Relaxed point defects in KNbO2 (P63/mmc)

Each is one defect in a periodic cell, named by the atoms that it adds and removes. Nearby atoms may have rearranged, and its site needn't be the most stable one. Unless it was free, the lattice is the bulk crystal's, which may come from another functional.

One interstitial Nb atom (K24Nb25O48, charge -2, atomic moments summing to 0.9 μB), loosely relaxed in r2SCAN:
97
Lattice="9.0294 5.2131 0 0 10.4262 0 0 0 12.8797" pbc="T T T"
K 3.014 5.277 0.046
K 6.039 10.401 0.027
K 4.685 2.708 0.109
K 0.022 5.154 0.064
K 7.554 7.772 0.133
K 1.46 7.875 0.105
K 4.487 7.864 0.081
K 3.072 10.505 0.055
O 6.66 3.904 1.289
Nb 8.298 4.921 1.722
O 0.323 1.734 1.758
O 1.516 4.34 1.948
O 1.497 9.634 1.941
O 4.374 4.406 2.011
O 0.02 6.875 2.03
O 2.974 6.962 1.979
O 4.497 9.549 1.958
O 7.515 9.517 1.956
O 6.018 12.014 1.985
O 3.08 12.181 1.973
O 5.948 6.95 2.076
Nb 0.007 3.422 3.226
Nb 6.046 13.908 3.195
Nb 1.551 0.905 3.257
Nb 3.005 3.477 3.27
Nb 1.495 6.026 3.286
Nb 4.453 6.089 3.31
Nb 2.991 8.697 3.273
Nb 5.982 8.689 3.285
Nb 7.522 11.238 3.269
Nb 4.528 11.284 3.265
Nb 0.028 8.561 3.446
Nb 7.36 6.076 3.57
O 7.528 9.514 4.547
O 6.031 12.141 4.546
O 0.078 1.736 4.578
O 1.499 4.299 4.56
O 4.495 4.331 4.571
O 2.963 6.96 4.576
O 1.551 9.625 4.589
O 4.493 9.575 4.561
O 9.01 11.969 4.636
O 3.037 12.174 4.556
O 5.789 7.087 4.681
O 7.485 14.658 4.731
K 1.546 2.615 6.44
K 3.005 5.232 6.427
K 1.479 7.83 6.431
K 7.524 7.811 6.428
K 6.042 10.405 6.416
K 3.042 10.461 6.446
K 4.561 13.043 6.417
K 0.012 5.137 6.472
K 5.979 5.235 6.458
K 4.431 7.882 6.506
K 0.016 10.432 6.461
K 7.527 12.953 6.485
O 1.561 0.904 8.336
O 3.058 3.521 8.347
O 7.543 6.108 8.348
O 0.033 3.485 8.368
O 1.518 6.099 8.366
O 4.509 6.122 8.36
O 0.026 8.696 8.36
O 3.017 8.726 8.378
O 6.037 8.71 8.37
O 4.579 11.311 8.358
O 7.55 11.27 8.378
O 6.052 13.919 8.363
Nb 0.047 1.769 9.613
Nb 3.096 1.789 9.61
Nb 4.552 4.381 9.636
Nb 7.556 4.366 9.627
Nb 0.027 6.951 9.646
Nb 6.032 6.981 9.631
Nb 1.549 9.589 9.625
Nb 1.543 4.366 9.658
Nb 3.008 6.989 9.651
Nb 7.556 9.544 9.66
Nb 4.547 9.582 9.67
Nb 6.064 12.178 9.654
O 1.667 0.968 10.833
O 3.087 3.521 10.921
O 6.066 3.509 10.915
O 7.535 6.137 10.873
O 4.469 6.151 10.889
O 0.04 8.687 10.89
O 7.556 11.242 10.913
O 4.559 11.339 10.948
O 0.041 3.461 10.951
O 1.513 6.107 10.96
O 3.014 8.732 10.962
O 6.041 8.68 10.961
K 0.225 0.174 12.389
K 5.891 5.446 12.681
K 7.658 12.828 12.761
K 1.694 2.699 12.854

K in place of one Nb atom (K25Nb23O48, charge +2), loosely relaxed in r2SCAN:
96
Lattice="9.0294 5.2131 0 0 10.4262 0 0 0 12.8797" pbc="T T T"
K 2.968 5.192 0.003
K 4.554 7.792 0.005
K 1.508 7.865 0.005
K 6.064 10.405 0.004
K 4.478 13.007 0.005
K 7.522 13.079 0.003
K 5.95 5.17 0.075
K 0.003 5.294 0.074
K 3.085 10.383 0.077
O 0.002 1.737 1.941
O 3.005 1.735 1.938
O 1.501 4.339 1.939
O 4.491 4.329 1.944
O 7.527 4.349 1.939
O 3.011 6.95 1.928
O 6.026 6.947 1.94
O 0.001 6.978 1.944
O 4.542 9.541 1.946
O 1.505 9.563 1.938
O 7.531 9.552 1.939
O 6.022 12.162 1.929
Nb 0.002 3.472 3.218
Nb 2.999 3.467 3.217
Nb 1.507 6.088 3.217
Nb 4.509 6.076 3.218
Nb 7.528 6.082 3.218
Nb 0.002 8.701 3.218
Nb 3.019 8.683 3.218
Nb 6.034 8.68 3.219
Nb 1.506 11.294 3.218
Nb 4.523 11.289 3.218
Nb 7.527 11.301 3.218
Nb 6.014 13.896 3.217
O 0.001 1.737 4.495
O 3.006 1.735 4.496
O 1.502 4.34 4.497
O 4.491 4.328 4.491
O 7.526 4.349 4.496
O 3.01 6.95 4.507
O 6.026 6.947 4.497
O 0.002 6.979 4.491
O 4.541 9.542 4.491
O 1.506 9.562 4.496
O 7.531 9.552 4.498
O 6.021 12.163 4.506
K 2.97 5.192 6.432
K 5.95 5.17 6.36
K 0.002 5.294 6.362
K 4.554 7.791 6.431
K 1.509 7.867 6.431
K 3.085 10.384 6.359
K 6.064 10.405 6.432
K 4.477 13.006 6.431
K 7.523 13.077 6.431
K 0.001 0.037 6.459
K 1.474 2.587 6.46
K 7.557 7.801 6.461
O 0.002 3.788 8.335
O 7.253 5.924 8.332
O 1.783 11.135 8.332
O 2.895 3.408 8.413
O 5.935 3.438 8.378
O 4.443 6.026 8.377
O 1.494 6.176 8.377
O 6.132 8.621 8.411
O 3.098 8.653 8.375
O 4.59 11.237 8.374
O 7.539 11.386 8.377
O 9.028 14.04 8.415
K 0.006 1.732 9.658
Nb 4.41 4.283 9.658
Nb 7.347 4.323 9.658
Nb 1.44 4.509 9.658
Nb 5.913 6.813 9.658
Nb 3.013 6.952 9.657
Nb 0.001 7.075 9.657
Nb 1.69 9.534 9.656
Nb 4.627 9.494 9.657
Nb 7.591 9.719 9.656
Nb 3.124 12.022 9.658
Nb 6.02 12.159 9.657
O 2.896 3.409 10.902
O 5.934 3.438 10.937
O 4.444 6.027 10.938
O 1.494 6.177 10.939
O 6.134 8.62 10.904
O 3.098 8.653 10.94
O -0.001 8.826 10.9
O 4.591 11.237 10.941
O 7.539 11.385 10.938
O 0 3.789 10.98
O 7.252 5.926 10.983
O 1.784 11.133 10.983
K 0.001 0.037 12.856
K 1.474 2.587 12.853
K 7.556 7.802 12.856

K in place of one Nb atom (K25Nb23O48, charge -2, atomic moments summing to 1.8 μB), relaxed in r2SCAN:
96
Lattice="9.0294 5.2131 0 0 10.4262 0 0 0 12.8797" pbc="T T T"
K 5.948 5.172 0.029
K 0 5.298 0.03
K 3.096 10.376 0.039
O 0.001 1.737 1.927
O 3.005 1.734 1.929
O 1.5 4.338 1.93
O 4.491 4.33 1.937
O 7.528 4.352 1.93
O 3.01 6.95 1.923
O 6.029 6.948 1.929
O 0 6.978 1.937
O 4.543 9.541 1.938
O 1.506 9.564 1.929
O 7.531 9.55 1.929
O 6.021 12.164 1.923
Nb 1.501 0.871 3.218
Nb 2.996 3.468 3.218
Nb 6.013 3.474 3.218
Nb 1.502 6.087 3.218
Nb 4.509 6.079 3.218
Nb 7.527 6.085 3.218
Nb -0.001 8.704 3.218
Nb 3.015 8.686 3.218
Nb 6.032 8.681 3.218
Nb 9.027 8.684 3.218
Nb 4.519 11.29 3.218
Nb 7.524 11.3 3.218
O 0 1.737 4.508
O 3.005 1.734 4.506
O 1.5 4.337 4.506
O 4.492 4.33 4.499
O 7.528 4.352 4.506
O 3.01 6.949 4.513
O 6.029 6.948 4.506
O 0.001 6.978 4.499
O 4.543 9.54 4.498
O 1.506 9.564 4.506
O 7.532 9.55 4.507
O 6.021 12.164 4.513
K 5.948 5.172 6.406
K 0 5.297 6.405
K 3.096 10.377 6.396
K 0.005 0.031 6.522
K 1.48 2.587 6.521
K 2.965 5.193 6.464
K 4.549 7.785 6.465
K 7.551 7.805 6.543
K 1.512 7.861 6.463
K 6.066 10.414 6.465
K 4.483 13.006 6.462
K 7.519 13.081 6.465
O 0.016 3.749 8.3
O 7.298 5.934 8.302
O 4.462 6.041 8.348
O 1.764 11.147 8.289
O 7.532 11.36 8.349
O 2.971 3.45 8.375
O 5.96 3.441 8.358
O 1.507 6.151 8.358
O 3.062 8.649 8.355
O 0.002 8.733 8.376
O 6.027 8.684 8.364
O 4.576 11.269 8.355
K 0.024 1.728 9.658
Nb 4.46 4.314 9.658
Nb 7.421 4.334 9.657
Nb 1.462 4.442 9.657
Nb 3.028 6.944 9.657
Nb 5.968 6.92 9.658
Nb 0 7.013 9.657
Nb 1.604 9.534 9.657
Nb 4.563 9.53 9.657
Nb 7.525 9.617 9.657
Nb 3.082 12.088 9.657
Nb 6.035 12.155 9.657
O 2.97 3.45 10.939
O 0.002 8.733 10.939
O 5.96 3.441 10.957
O 0.016 3.75 11.015
O 7.298 5.934 11.013
O 4.462 6.042 10.967
O 1.507 6.151 10.957
O 3.063 8.649 10.959
O 6.027 8.684 10.951
O 1.764 11.147 11.026
O 4.576 11.269 10.959
O 7.532 11.36 10.966
K 0.005 0.031 12.794
K 1.48 2.587 12.795
K 7.551 7.805 12.772
K 7.518 13.081 12.85
K 2.965 5.193 12.851
K 4.549 7.785 12.85
K 1.512 7.861 12.852
K 6.066 10.414 12.85
K 4.482 13.006 12.853

K in place of one Nb atom (K25Nb23O48, charge -4), relaxed in r2SCAN:
96
Lattice="9.0294 5.2131 0 0 10.4262 0 0 0 12.8797" pbc="T T T"
K 5.94 5.165 0.011
K 0.002 5.307 0.01
K 3.095 10.377 0.01
O 0.002 1.737 1.927
O 3.003 1.733 1.93
O 1.498 4.339 1.931
O 4.49 4.33 1.938
O 7.526 4.353 1.931
O 6.028 6.947 1.931
O 0 6.98 1.938
O 3.011 6.951 1.924
O 4.541 9.542 1.937
O 1.505 9.566 1.93
O 7.532 9.551 1.93
O 6.02 12.162 1.924
Nb 1.499 0.872 3.218
Nb 2.993 3.467 3.218
Nb 6.012 3.474 3.217
Nb 1.501 6.088 3.217
Nb 4.508 6.078 3.218
Nb 7.527 6.085 3.218
Nb 3.014 8.689 3.218
Nb 6.032 8.681 3.218
Nb 9.027 8.684 3.218
Nb 4.516 11.29 3.218
Nb 7.525 11.3 3.218
Nb 9.028 13.919 3.218
O 0.001 1.737 4.509
O 3.004 1.734 4.505
O 1.499 4.338 4.505
O 4.491 4.329 4.497
O 7.528 4.352 4.505
O 6.028 6.946 4.505
O 0.002 6.98 4.497
O 3.01 6.95 4.511
O 4.542 9.542 4.499
O 1.505 9.565 4.505
O 7.533 9.551 4.506
O 6.021 12.163 4.511
K 5.94 5.165 6.425
K 0.002 5.307 6.426
K 3.093 10.378 6.425
K 2.963 5.196 6.479
K 4.555 7.785 6.481
K 1.517 7.87 6.48
K 6.07 10.409 6.481
K 4.478 12.997 6.479
K 7.516 13.082 6.479
K 0.002 0.028 6.562
K 1.482 2.592 6.562
K 7.552 7.804 6.561
O 0.004 3.734 8.274
O 7.302 5.95 8.275
O 1.514 6.143 8.337
O 4.464 6.053 8.339
O 3.061 8.653 8.341
O 1.732 11.164 8.274
O 4.572 11.27 8.34
O 7.524 11.354 8.34
O 5.971 13.865 8.337
O 3.016 3.476 8.355
O 0.003 8.684 8.356
O 6.02 8.689 8.359
K 0.002 1.737 9.657
Nb 4.487 4.324 9.658
Nb 1.507 4.4 9.658
Nb 3.016 6.949 9.657
Nb 5.977 6.919 9.658
Nb 0.006 6.985 9.657
Nb 1.556 9.532 9.657
Nb 4.549 9.539 9.657
Nb 7.532 9.611 9.657
Nb 3.058 12.133 9.658
Nb 6.024 12.161 9.657
Nb 7.477 14.742 9.658
O 3.015 3.475 10.96
O 0.004 3.734 11.041
O 7.302 5.95 11.041
O 1.514 6.143 10.978
O 4.464 6.053 10.976
O 0.004 8.684 10.959
O 3.06 8.653 10.974
O 6.019 8.689 10.956
O 1.732 11.164 11.041
O 4.571 11.27 10.974
O 7.524 11.354 10.975
O 5.971 13.865 10.978
K 0.003 0.028 12.754
K 1.482 2.59 12.753
K 2.963 5.195 12.836
K 4.555 7.785 12.834
K 7.552 7.804 12.753
K 1.518 7.869 12.836
K 6.07 10.409 12.834
K 4.478 12.997 12.836
K 7.517 13.082 12.835

K in place of one Nb atom (K25Nb23O48, charge -1, atomic moments summing to 0.9 μB), loosely relaxed in r2SCAN:
96
Lattice="9.0294 5.2131 0 0 10.4262 0 0 0 12.8797" pbc="T T T"
K 5.95 5.171 0.045
K 0.002 5.296 0.045
K 3.087 10.382 0.049
O 0.001 1.737 1.927
O 3.004 1.735 1.928
O 1.5 4.337 1.929
O 4.492 4.33 1.936
O 7.528 4.352 1.929
O 3.011 6.95 1.922
O 6.028 6.949 1.929
O 0.001 6.978 1.936
O 4.541 9.542 1.937
O 1.504 9.564 1.928
O 7.531 9.551 1.928
O 6.021 12.163 1.922
Nb 1.501 0.871 3.218
Nb 2.996 3.468 3.218
Nb 6.013 3.474 3.218
Nb 1.503 6.088 3.218
Nb 4.508 6.078 3.218
Nb 7.527 6.085 3.218
Nb -0.001 8.703 3.218
Nb 3.014 8.686 3.218
Nb 6.031 8.682 3.218
Nb 9.027 8.684 3.218
Nb 4.518 11.291 3.218
Nb 7.524 11.3 3.218
O 0.001 1.737 4.509
O 3.004 1.736 4.508
O 1.5 4.337 4.507
O 4.492 4.33 4.499
O 7.528 4.351 4.507
O 3.011 6.95 4.514
O 6.028 6.948 4.507
O 0.001 6.978 4.499
O 4.541 9.542 4.499
O 1.504 9.564 4.508
O 7.531 9.551 4.507
O 6.021 12.163 4.513
K 5.949 5.171 6.39
K 0.002 5.295 6.39
K 3.086 10.382 6.386
K 0.003 0.031 6.507
K 1.48 2.589 6.506
K 2.971 5.195 6.452
K 4.549 7.791 6.452
K 7.551 7.804 6.509
K 1.513 7.859 6.451
K 6.061 10.411 6.452
K 4.486 13.006 6.451
K 7.521 13.076 6.452
O 0.002 3.762 8.311
O 7.278 5.938 8.311
O 1.765 11.146 8.308
O 2.967 3.443 8.379
O 5.96 3.445 8.363
O 4.456 6.044 8.36
O 1.503 6.149 8.362
O 0.006 8.742 8.38
O 3.07 8.654 8.364
O 6.065 8.662 8.384
O 4.575 11.261 8.363
O 7.528 11.365 8.361
K 0.014 1.73 9.658
Nb 4.453 4.307 9.658
Nb 7.422 4.329 9.658
Nb 1.468 4.442 9.657
Nb 3.012 6.948 9.657
Nb 5.955 6.87 9.657
Nb 0.002 7.023 9.657
Nb 1.612 9.537 9.657
Nb 4.578 9.522 9.657
Nb 7.563 9.655 9.657
Nb 3.083 12.082 9.658
Nb 6.024 12.165 9.657
O 2.967 3.443 10.936
O 0.007 8.742 10.936
O 6.065 8.663 10.931
O 5.961 3.445 10.952
O 0.002 3.762 11.004
O 7.278 5.938 11.004
O 4.456 6.044 10.955
O 1.503 6.149 10.952
O 3.07 8.654 10.951
O 1.765 11.145 11.007
O 4.576 11.261 10.951
O 7.528 11.365 10.954
K 0.003 0.031 12.809
K 1.48 2.589 12.809
K 7.551 7.804 12.806
K 2.971 5.195 12.863
K 4.548 7.791 12.863
K 1.513 7.858 12.864
K 6.061 10.411 12.863
K 4.486 13.006 12.865
K 7.521 13.076 12.863

K in place of one Nb atom (K25Nb23O48, charge -3, atomic moments summing to 0.9 μB), relaxed in r2SCAN:
96
Lattice="9.0294 5.2131 0 0 10.4262 0 0 0 12.8797" pbc="T T T"
K 5.943 5.165 0.016
K 0.004 5.304 0.015
K 3.09 10.381 0.013
O 0.001 1.737 1.927
O 3.002 1.734 1.93
O 1.499 4.338 1.93
O 4.491 4.33 1.938
O 7.527 4.352 1.931
O 6.028 6.948 1.93
O 0.001 6.978 1.938
O 3.011 6.951 1.924
O 4.54 9.542 1.936
O 1.505 9.566 1.93
O 7.531 9.552 1.929
O 6.02 12.162 1.924
Nb 1.499 0.872 3.218
Nb 2.994 3.468 3.218
Nb 6.012 3.474 3.218
Nb 1.502 6.088 3.218
Nb 4.508 6.078 3.218
Nb 7.527 6.085 3.218
Nb 3.014 8.688 3.218
Nb 6.031 8.682 3.218
Nb 9.027 8.684 3.218
Nb 4.517 11.29 3.218
Nb 7.525 11.3 3.218
Nb 9.028 13.918 3.218
O 0.001 1.737 4.509
O 3.003 1.734 4.506
O 1.499 4.338 4.505
O 4.491 4.329 4.498
O 7.527 4.352 4.505
O 6.028 6.947 4.506
O 0.001 6.978 4.498
O 3.011 6.951 4.511
O 4.54 9.543 4.499
O 1.505 9.565 4.506
O 7.532 9.551 4.506
O 6.021 12.162 4.511
K 5.943 5.165 6.42
K 0.004 5.303 6.421
K 3.089 10.381 6.423
K 2.966 5.197 6.473
K 4.553 7.786 6.477
K 1.517 7.866 6.476
K 6.068 10.41 6.477
K 4.481 12.999 6.475
K 7.517 13.079 6.473
K 0.001 0.029 6.554
K 1.48 2.591 6.555
K 7.552 7.804 6.551
O 0.002 3.745 8.294
O 7.291 5.946 8.293
O 4.46 6.047 8.344
O 1.515 6.144 8.346
O 3.064 8.653 8.349
O 1.737 11.161 8.295
O 4.573 11.268 8.349
O 7.528 11.359 8.345
O 5.969 13.863 8.345
O 3.005 3.471 8.358
O 0.001 8.697 8.36
O 6.037 8.678 8.369
Nb 4.477 4.316 9.658
Nb 7.463 4.314 9.658
Nb 1.502 4.411 9.657
Nb 3.017 6.949 9.657
Nb 5.964 6.896 9.658
Nb 0.008 6.997 9.657
K 9.027 6.952 9.658
Nb 1.57 9.534 9.657
Nb 4.558 9.534 9.657
Nb 7.545 9.632 9.657
Nb 3.063 12.122 9.658
Nb 6.025 12.161 9.657
O 6.037 8.678 10.946
O 3.004 3.471 10.957
O 0.002 3.745 11.022
O 7.291 5.946 11.022
O 4.46 6.048 10.971
O 1.515 6.145 10.969
O 0.002 8.697 10.955
O 3.064 8.654 10.966
O 1.737 11.161 11.02
O 4.573 11.268 10.966
O 7.528 11.359 10.97
O 5.969 13.863 10.97
K 0.002 0.029 12.761
K 1.48 2.591 12.761
K 2.966 5.197 12.842
K 4.553 7.786 12.838
K 7.552 7.804 12.764
K 1.517 7.866 12.839
K 6.068 10.41 12.838
K 4.48 12.999 12.84
K 7.517 13.079 12.841

K in place of one O atom (K25Nb24O47, charge +1), loosely relaxed in r2SCAN:
96
Lattice="9.0294 5.2131 0 0 10.4262 0 0 0 12.8797" pbc="T T T"
K 3.027 5.245 0.028
K 6.017 5.203 0.025
K 1.5 7.791 0.021
K 4.419 7.821 0.03
K 3.009 10.415 0.026
K 9.027 10.411 0.014
K 6.001 10.455 0.029
K 4.611 13.033 0.031
K 7.526 13.002 0.02
K 0.015 2.122 1.102
O 2.91 1.721 1.948
O 4.5 4.329 1.929
O 3.001 6.938 1.931
O 6.111 6.939 1.948
O 4.522 9.541 1.931
O 6.022 12.148 1.931
O 9.026 12.149 1.936
O 1.447 4.261 1.966
O 7.548 4.385 1.962
O 7.572 9.471 1.966
O 1.474 9.597 1.962
Nb 2.989 3.455 3.237
Nb 1.498 6.073 3.231
Nb 4.511 6.067 3.221
Nb 3.009 8.677 3.226
Nb 6.026 8.669 3.237
Nb 4.503 11.28 3.222
Nb 7.521 11.287 3.23
Nb 6.008 13.889 3.225
Nb 9.023 13.894 3.239
Nb 7.519 6.05 3.362
Nb 9.019 8.711 3.427
Nb 1.503 11.256 3.365
O 4.509 4.333 4.499
O 3.011 6.94 4.498
O 5.984 6.949 4.548
O 4.515 9.547 4.499
O 6.013 12.154 4.497
O 9.027 12.152 4.51
O 1.544 4.366 4.578
O 1.51 9.499 4.558
O 7.484 9.582 4.579
O 3.041 12.166 4.551
O 7.515 14.715 4.554
O 9.025 6.922 4.684
K 4.534 2.625 6.43
K 3.036 5.232 6.44
K 6.025 5.214 6.441
K 1.501 7.788 6.442
K 4.495 7.838 6.43
K 3.005 10.428 6.444
K 5.993 10.446 6.441
K 7.527 13.002 6.44
K 1.526 2.615 6.487
K 0 5.211 6.469
K 7.501 7.828 6.488
K -0.001 10.383 6.489
O 3.033 3.505 8.347
O 4.523 6.112 8.348
O 5.999 8.718 8.348
O 4.51 11.324 8.349
O 1.5 0.877 8.377
O 0.001 3.483 8.39
O 1.507 6.084 8.371
O 7.532 6.09 8.377
O 0 8.667 8.374
O 2.984 8.696 8.355
O 7.524 11.296 8.371
O 6.048 13.909 8.354
Nb 3.028 1.759 9.624
Nb 1.523 4.362 9.644
Nb 4.562 4.382 9.612
Nb 6.01 6.973 9.625
Nb 1.502 9.556 9.646
Nb 4.476 9.593 9.614
Nb 7.515 9.574 9.645
Nb 7.535 14.77 9.646
Nb 0.004 1.744 9.66
Nb 0.002 6.934 9.655
Nb 3.012 6.961 9.651
Nb 6.025 12.175 9.651
O 6.037 3.491 10.936
O 3.142 3.561 10.851
O 4.533 6.109 10.937
O 7.52 6.078 10.947
O 0.001 8.636 10.922
O 2.995 8.703 10.937
O 5.895 8.772 10.857
O 1.512 11.29 10.948
O 4.5 11.321 10.937
O 0.002 3.47 10.982
O 1.516 6.076 10.953
O 7.515 11.288 10.953
K 1.91 2.709 12.521
K 7.128 7.917 12.533
K 9.025 15.429 12.708

K in place of one O atom (K25Nb24O47, charge -1, atomic moments summing to 2 μB), loosely relaxed in r2SCAN:
96
Lattice="9.0294 5.2131 0 0 10.4262 0 0 0 12.8797" pbc="T T T"
K 1.479 7.794 0.031
K 9.028 10.406 0.025
K 7.548 13.006 0.03
K 9.028 15.549 -0.001
K 3.011 5.214 0.054
K 6.025 5.185 0.064
K 4.384 7.816 0.053
K 3.003 10.397 0.063
K 6.017 10.425 0.056
K 4.646 13.03 0.054
K 0.009 2.399 1.156
O 2.993 1.738 1.922
O 4.503 4.332 1.923
O 2.992 6.932 1.928
O 6.026 6.949 1.924
O 1.508 9.527 1.941
O 4.519 9.543 1.924
O 6.032 12.141 1.928
O 9.027 12.136 1.939
O 7.514 14.738 1.94
O 1.477 4.315 1.975
O 7.548 9.526 1.975
Nb 3.006 3.461 3.24
Nb 4.509 6.074 3.227
Nb 3.007 8.671 3.232
Nb 6.015 8.672 3.24
Nb 4.508 11.285 3.227
Nb 6.012 13.881 3.23
Nb 9.024 13.888 3.235
Nb 7.516 6.047 3.289
Nb 1.507 6.077 3.251
Nb 1.504 11.26 3.288
Nb 7.515 11.289 3.25
Nb 9.024 8.758 3.465
O 3.056 1.768 4.541
O 4.522 4.34 4.514
O 3.016 6.946 4.524
O 5.969 6.978 4.543
O 1.492 9.473 4.546
O 4.503 9.552 4.514
O 6.009 12.157 4.522
O 9.027 12.154 4.536
O 7.532 14.686 4.546
O 1.615 4.377 4.607
O 9.027 6.91 4.638
O 7.411 9.589 4.608
K 1.52 2.606 6.443
K 4.528 2.632 6.414
K -0.001 5.199 6.433
K 3.055 5.241 6.439
K 6.043 5.22 6.387
K 1.501 7.786 6.428
K 4.501 7.846 6.415
K 7.507 7.819 6.444
K 2.985 10.434 6.387
K 5.973 10.453 6.44
K 7.526 12.998 6.428
K 9.028 15.593 6.434
O 3.024 3.501 8.345
O 4.527 6.108 8.347
O 6.007 8.714 8.347
O 4.505 11.32 8.346
O 1.499 0.871 8.362
O 0.001 3.481 8.386
O 1.502 6.082 8.375
O 7.532 6.084 8.362
O 0 8.667 8.374
O 2.986 8.695 8.351
O 7.529 11.294 8.376
O 6.045 13.909 8.351
Nb 0.003 1.736 9.65
Nb 3.024 1.753 9.618
Nb 1.518 4.356 9.649
Nb 4.557 4.376 9.614
Nb 6.013 6.966 9.619
Nb 1.499 9.554 9.642
Nb 4.481 9.588 9.614
Nb 7.536 14.769 9.643
Nb 0.003 6.942 9.666
Nb 3.012 6.957 9.65
Nb 7.519 9.568 9.65
Nb 6.024 12.171 9.65
O 6.035 3.489 10.93
O 3.127 3.551 10.856
O 4.535 6.103 10.938
O 7.522 6.057 10.923
O 0 8.678 10.944
O 2.996 8.702 10.93
O 5.907 8.763 10.861
O 1.509 11.269 10.922
O 4.496 11.316 10.938
O 0.002 3.453 10.984
O 1.517 6.075 10.954
O 7.514 11.287 10.955
K 1.953 2.593 12.543
K 7.083 7.805 12.551

K in place of one O atom (K25Nb24O47, charge -3), loosely relaxed in r2SCAN:
96
Lattice="9.0294 5.2131 0 0 10.4262 0 0 0 12.8797" pbc="T T T"
K 3.007 5.206 0.048
K 1.474 7.789 0.021
K 4.391 7.819 0.046
K 9.027 10.401 0.026
K 4.64 13.031 0.048
K 7.55 13.004 0.018
K 9.026 15.578 0.011
K 6.037 5.184 0.057
K 2.993 10.395 0.052
K 6.024 10.416 0.054
K 0.028 2.429 1.156
O 2.962 1.732 1.91
O 4.495 4.33 1.919
O 2.994 6.932 1.923
O 6.028 6.947 1.916
O 1.506 9.513 1.934
O 4.521 9.544 1.919
O 6.026 12.14 1.923
O 9.024 12.139 1.944
O 7.507 14.712 1.927
O 1.472 4.33 1.988
O 7.554 9.539 1.991
Nb 2.986 3.465 3.249
Nb 4.515 6.076 3.222
Nb 3.007 8.671 3.229
Nb 6.03 8.677 3.249
Nb 4.496 11.29 3.222
Nb 6.008 13.879 3.229
Nb 9.02 13.894 3.239
Nb 7.534 6.029 3.263
Nb 1.511 6.078 3.258
Nb 1.47 11.248 3.27
Nb 7.508 11.291 3.26
Nb 9.024 8.767 3.518
O 3.049 1.768 4.542
O 4.528 4.342 4.517
O 3.026 6.951 4.529
O 5.971 6.981 4.541
O 4.495 9.557 4.514
O 5.997 12.161 4.529
O 9.026 12.164 4.547
O 1.659 4.394 4.63
O 9.021 6.901 4.646
O 1.495 9.473 4.553
O 7.361 9.604 4.628
O 7.528 14.682 4.556
K 1.518 2.609 6.447
K 4.52 2.64 6.417
K 6.05 5.226 6.388
K 1.505 7.779 6.435
K 7.504 7.823 6.447
K 4.508 7.858 6.417
K 2.979 10.439 6.388
K 9.026 10.405 6.414
K 7.523 12.991 6.436
K 9.028 15.59 6.439
K 3.07 5.252 6.455
K 5.958 10.462 6.458
O 3.031 3.507 8.338
O 4.53 6.122 8.327
O 2.99 8.698 8.34
O 6.003 8.712 8.344
O 4.5 11.322 8.333
O 6.042 13.905 8.34
O 1.497 0.865 8.354
O 1.499 6.078 8.366
O 7.54 6.084 8.354
O 9.027 8.698 8.368
O 7.528 11.293 8.368
O 9.028 13.876 8.355
Nb 0.013 1.745 9.647
Nb 1.515 4.341 9.645
Nb 4.575 4.397 9.61
Nb 3.024 6.949 9.648
Nb 6.012 6.955 9.621
Nb 1.496 9.534 9.639
Nb 4.481 9.598 9.621
Nb 7.531 9.556 9.649
Nb 3.033 12.175 9.616
Nb 6.016 12.154 9.65
Nb 7.548 14.756 9.642
Nb 0.005 6.946 9.662
O 3.147 3.561 10.858
O 7.525 6.058 10.919
O 2.998 8.698 10.936
O 5.902 8.765 10.878
O 1.513 11.252 10.914
O 6.038 13.905 10.934
O 0.007 3.457 10.987
O 1.512 6.068 10.959
O 4.536 6.108 10.957
O 0.002 8.679 10.955
O 4.49 11.32 10.955
O 7.519 11.284 10.961
K 1.945 2.584 12.515
K 7.106 7.789 12.551
